Relaxed surfaces of BMgGaO4 (Imma)

Miller indices refer to the conventional cell with roughly a = 5.5 Å, b = 5.4 Å, c = 7.8 Å. A slab's termination, or an adsorbate's site, needn't be the most stable one. Unless it was free, the lattice is the bulk crystal's, which may come from another functional.

A (011) slab (12 B, 12 Ga, 12 Mg and 48 O atoms), relaxed in r2SCAN with the first 34 atoms held:
84
Lattice="5.528 0 0 0 9.4415 0 0 0 27.619" pbc="T T F"
Ga 1.382 2.286 11.593
Ga 4.146 2.286 11.593
Mg 0 4.647 11.593
Ga 1.382 7.007 11.593
Ga 4.146 7.007 11.593
Mg 2.764 9.367 11.593
O 1.248 0.641 12.743
O 4.28 0.641 12.743
O 2.764 3.154 12.711
O 1.516 5.361 12.743
O 4.012 5.361 12.743
O 0 7.875 12.711
O 0 3.038 12.792
O 2.764 7.758 12.792
B 2.764 4.715 13.194
B 0 9.436 13.194
Mg 2.764 1.475 13.809
Mg 0 6.196 13.809
B 0 2.955 14.425
B 2.764 7.676 14.425
O 2.764 4.633 14.827
O 0 9.353 14.827
O 1.248 2.309 14.876
O 4.28 2.309 14.876
O 0 4.516 14.908
O 1.516 7.03 14.876
O 4.012 7.03 14.876
O 2.764 9.237 14.908
Ga 1.382 0.663 16.026
Ga 4.146 0.663 16.026
Mg 2.764 3.024 16.026
Ga 1.382 5.384 16.026
Ga 4.146 5.384 16.026
Mg 0 7.744 16.026
Mg 2.056 6.026 7.427
O 3.536 0.341 7.523
B 3.719 1.675 7.569
O 2.66 2.514 7.617
O 3.397 7.312 7.584
O 4.955 2.345 7.685
Ga 4.732 8.441 8.053
O 5.499 5.012 8.216
O 0.686 7.154 8.266
Ga 4.141 3.782 8.487
O 0.562 0.197 8.576
O 2.672 4.822 8.657
Mg 2.212 8.577 8.655
Mg 1.13 2.178 8.774
B 0.134 6.093 8.989
B 0.177 0.004 10.037
B 2.622 4.698 10.097
O 4.409 8.665 10.115
O 1.442 3.891 10.423
O 3.975 3.923 10.392
O 5.498 6.21 10.39
O 0.048 1.445 10.47
O 1.337 8.617 10.502
O 2.752 1.533 10.564
O 2.724 6.159 10.562
O 5.488 1.511 17.057
O 5.517 6.137 17.055
O 2.812 6.226 17.149
O 4.101 8.495 17.117
O 2.734 1.46 17.229
O 1.211 3.748 17.227
O 4.206 3.78 17.196
B 5.386 2.973 17.522
O 1.645 8.447 17.504
B 2.941 7.667 17.582
B 2.898 1.577 18.63
Mg 3.894 5.492 18.845
O 5.436 2.848 18.962
O 3.326 7.473 19.043
Mg 4.976 8.535 18.964
Ga 1.377 3.888 19.132
O 3.45 0.517 19.352
O 2.735 2.659 19.403
Ga 1.968 8.671 19.566
O 2.191 5.326 19.934
O 0.633 0.358 20.035
O 5.424 5.156 20.002
B 0.955 5.996 20.05
O 0.772 7.329 20.096
Mg 4.82 1.644 20.192

A (011) slab (6 B, 6 Ga, 6 Mg and 24 O atoms), relaxed in r2SCAN with the first 14 atoms held:
42
Lattice="5.4704 0 0 -2.6773 4.7705 0 0 0 27.0039" pbc="T T F"
Mg 2.797 1.565 11.593
B -2.554 4.698 12.208
O 0.072 3.161 12.61
O 1.311 0.678 12.66
O 4.246 0.717 12.692
O 2.843 3.295 12.66
Ga -1.275 2.348 13.809
Mg 1.46 2.348 13.809
Ga 0.122 4.733 13.809
O -1.326 3.979 14.927
O 0.078 1.401 14.959
O 2.849 1.535 15.009
O 1.61 4.017 14.959
B -2.673 4.768 15.411
Mg 5.445 0.015 6.882
O -0.008 1.773 7.934
B 0.04 3.179 7.948
O 1.243 3.91 7.934
O -1.211 3.912 8.003
O 2.683 1.632 8.409
Mg 4.126 0.787 9.298
Ga 1.431 0.78 9.414
Ga 2.814 3.141 9.414
O -2.629 4.742 10.376
O 1.29 2.448 10.491
O -1.164 2.456 10.488
O 0.081 4.583 10.488
B 0.023 3.189 11.056
Mg 0.138 3.122 16.146
B 2.891 1.51 16.782
O 2.85 0.107 17.117
O 1.647 2.239 17.121
O 4.095 2.232 17.117
O -2.605 4.728 17.078
Ga 0.147 1.49 18.408
Mg -1.236 3.927 18.379
Ga 1.565 3.913 18.408
O 0.199 3.086 19.247
O 1.676 0.824 19.435
O 4.096 0.805 19.412
O 2.895 2.906 19.435
B 2.864 1.526 19.468

A (010) slab (8 B, 8 Ga, 8 Mg and 32 O atoms), relaxed in r2SCAN with the first 22 atoms held:
56
Lattice="5.528 0 0 0 7.7391 0 0 0 25.2594" pbc="T T F"
O 1.516 0.073 11.278
O 4.012 0.073 11.278
B 2.764 0.861 11.278
B 0 3.009 11.278
O 1.248 3.797 11.278
O 4.28 3.797 11.278
Ga 1.382 5.804 11.278
Ga 4.146 5.804 11.278
Mg 0 0 12.63
O 2.764 1.864 12.568
O 0 2.006 12.568
Mg 2.764 3.87 12.63
O 0 5.733 12.691
O 2.764 5.875 12.691
Ga 1.382 1.935 13.982
Ga 4.146 1.935 13.982
O 1.248 3.942 13.982
O 4.28 3.942 13.982
B 0 4.731 13.982
B 2.764 6.878 13.982
O 1.516 7.666 13.982
O 4.012 7.666 13.982
O 0 5.298 6.931
O 0 1.344 7.322
Mg 0 7.094 7.302
B 0 4.267 7.752
O 1.247 3.699 8.189
O 4.281 3.699 8.189
O 1.584 7.542 8.514
O 3.944 7.542 8.514
Ga 1.29 1.889 8.552
Ga 4.238 1.889 8.552
B 2.764 6.975 8.921
Mg 2.764 3.924 9.557
O 2.764 1.877 9.76
O 2.764 5.867 9.805
Mg 0 0.049 9.964
O 0 2.015 10.03
O 0 5.919 10.07
O 2.764 2.049 15.189
O 2.764 5.885 15.229
Mg 2.764 3.918 15.296
O 0 1.997 15.455
O 0 5.747 15.499
Mg 0 0.055 15.702
B 0 3.105 16.339
O 1.18 3.672 16.745
O 4.348 3.672 16.745
Ga 1.474 5.759 16.708
Ga 4.054 5.759 16.708
O 1.517 7.568 17.071
O 4.011 7.568 17.071
B 2.764 0.397 17.508
O 2.764 5.214 17.937
Mg 2.764 3.225 17.957
O 2.764 1.428 18.329

A (112) slab (8 B, 8 Ga, 8 Mg and 32 O atoms), relaxed in r2SCAN with the first 22 atoms held:
56
Lattice="5.4704 0 0 -0.1198 7.7326 0 0 0 25.2595" pbc="T T F"
O 4.119 3.805 11.243
O 1.183 3.854 11.247
B -0.005 4.728 11.187
Mg 1.333 1.827 11.262
Ga 4.068 1.827 11.262
B 2.55 6.659 11.337
O 1.362 7.532 11.277
O 3.897 7.582 11.281
O -0.076 5.629 12.548
O 2.623 5.768 12.512
Mg 2.669 3.739 12.63
Ga 5.345 7.605 12.63
O 2.716 1.71 12.748
O 5.415 1.849 12.711
B 2.788 0.819 13.922
O 4.155 3.624 14.012
O 1.22 3.673 14.016
Ga 1.271 5.651 13.997
Mg 4.006 5.651 13.997
O 1.322 7.628 13.978
O 3.857 7.678 13.982
B 5.343 2.75 14.072
O 4.751 6.175 7.229
O 0.071 1.983 7.283
Ga 5.291 0.212 7.36
O 3.514 0.439 8.01
O 1.881 4.504 8.081
Mg 2.804 6.251 8.092
Ga 0.135 4.873 8.26
B 5.024 2.381 8.51
O 4.332 3.564 8.498
O 1.242 7.704 8.456
B 2.444 0.881 8.734
O 5.248 1.677 9.703
O 2.503 1.885 9.663
Ga 2.685 4.15 9.854
O -0.067 5.469 9.996
O 2.729 5.985 10.038
Mg -0.071 7.334 10.009
O 2.601 1.574 15.152
Ga 2.727 3.55 15.245
O -0.027 2.008 15.309
O 2.655 5.387 15.35
O -0.049 5.644 15.431
Ga 4.022 1.425 16.287
B 0.03 5.009 16.644
Mg 1.305 2.237 16.784
O 3.281 3.025 16.983
O 0.99 4.093 16.969
Mg 2.784 4.985 17.427
O 3.806 0.289 17.74
O 4.667 5.422 17.667
O 1.392 0.786 17.96
B 2.351 7.661 18.082
Mg -0.015 7.038 18.22
O 2.006 6.428 18.51

A (013) slab (10 B, 10 Ga, 10 Mg and 40 O atoms), relaxed in r2SCAN with the first 27 atoms held:
70
Lattice="5.528 0 0 -2.764 8.9878 0 0 0 25.4705" pbc="T T F"
Mg 2.764 0.775 10.653
Ga -1.382 5.269 10.653
Ga 1.382 5.269 10.653
B 2.764 8.171 10.848
O 1.248 2.026 11.169
O 4.28 2.026 11.169
O 2.764 6.575 11.197
O 0 6.514 11.325
Mg 2.764 3.215 11.817
O 2.764 8.905 12.308
O 0 8.843 12.437
O -1.248 4.404 12.465
O 1.248 4.404 12.465
B 0 7.247 12.786
Ga 1.382 1.162 12.981
Ga 4.146 1.162 12.981
Mg 2.764 5.656 12.981
B 0 4.065 13.176
O 0 2.468 13.525
O -1.248 6.908 13.497
O 1.248 6.908 13.497
O 2.764 2.407 13.654
Mg 2.764 8.097 14.145
O 0 4.798 14.636
O 1.516 0.298 14.793
O 4.012 0.298 14.793
O 2.764 4.737 14.765
Mg 0 2.566 6.392
O 1.534 3.378 7.243
O 3.994 3.378 7.243
O 0 0.964 7.281
B 2.764 2.831 7.63
O 0 8.019 7.616
O 2.764 7.532 7.687
Ga 1.323 0.01 8.059
Ga 4.205 0.01 8.059
Mg 0 4.474 8.201
O 2.764 1.548 8.283
B 2.764 6.383 8.405
O -1.47 5.9 8.77
O 1.47 5.9 8.77
Mg 0 7.242 9.464
O -1.547 8.539 9.993
O 1.547 8.539 9.993
O 0 3.791 10.059
O 2.764 4.14 10.179
B 0 2.586 10.822
B 2.764 3.267 15.168
Mg 0 1.597 15.368
Ga -1.368 6.058 15.426
Ga 1.368 6.058 15.426
B 0 8.967 15.515
O 1.528 2.858 15.826
O 4 2.858 15.826
O 2.764 7.157 15.768
O 0 7.428 15.989
Mg 0 4.081 16.722
O 2.764 0.704 16.929
O 0 0.695 17.156
O -1.552 5.176 17.227
O 1.552 5.176 17.227
Ga 1.444 1.964 17.62
Ga 4.084 1.964 17.62
B 2.764 4.595 17.56
Mg 0 7.866 17.99
O 2.764 3.279 18.185
O 0 2.894 18.278
B 2.764 8.762 18.312
O -1.568 8.488 18.822
O 1.568 8.488 18.822
